Relaxed surfaces of Cu3PSe4 (I-42m)

Miller indices refer to the conventional cell with roughly a = 5.4 Å, c = 10.8 Å. A slab's termination, or an adsorbate's site, needn't be the most stable one. Unless it was free, the lattice is the bulk crystal's, which may come from another functional.

A (211) slab (15 Cu, 5 P and 20 Se atoms), relaxed in r2SCAN+rVV10 with the first 16 atoms held:
40
Lattice="6.6321 0 0 -0.1391 10.1903 0 0 0 26.8875" pbc="T T F"
Cu 5.434 5.08 11.246
Se 3.199 5.767 11.615
Cu 4.375 1.438 11.842
Se 2.119 2.234 12.169
Cu 3.177 7.987 12.439
Se 0.942 8.736 12.659
P 2.118 4.345 13.035
Se -0.044 5.02 13.312
Cu 1.059 0.704 13.632
Se 5.456 1.391 14.002
Cu 6.493 7.252 14.229
Se 4.236 8.048 14.555
Cu 5.434 3.611 14.825
Se 3.199 4.36 15.045
P 4.236 10.159 15.422
Se 2.213 0.644 15.699
Se 4.238 1.371 7.135
Cu 6.153 0.77 8.179
P 4.285 3.406 8.225
Se 2.044 3.701 8.433
Cu 3.714 0.082 8.979
Se 1.159 10.058 9.242
Se 6.327 6.689 9.646
Cu 1.653 5.473 9.871
Cu 1.005 2.185 9.953
Se 5.359 2.935 10.273
P -0.083 8.674 10.648
Se 4.373 9.391 10.947
Cu 3.384 6.493 16.196
Se 1.065 7.151 16.309
Cu 2.314 2.856 16.741
Cu 0.554 9.376 16.695
Se -0.045 3.593 16.878
Se 5.308 0.087 17.449
P 0.059 5.7 17.791
Cu 4.786 2.505 17.863
Se 4.608 6.442 18.245
Cu 3.298 4.546 18.608
Se 2.842 2.367 19.008
Se 1.309 5.641 19.553
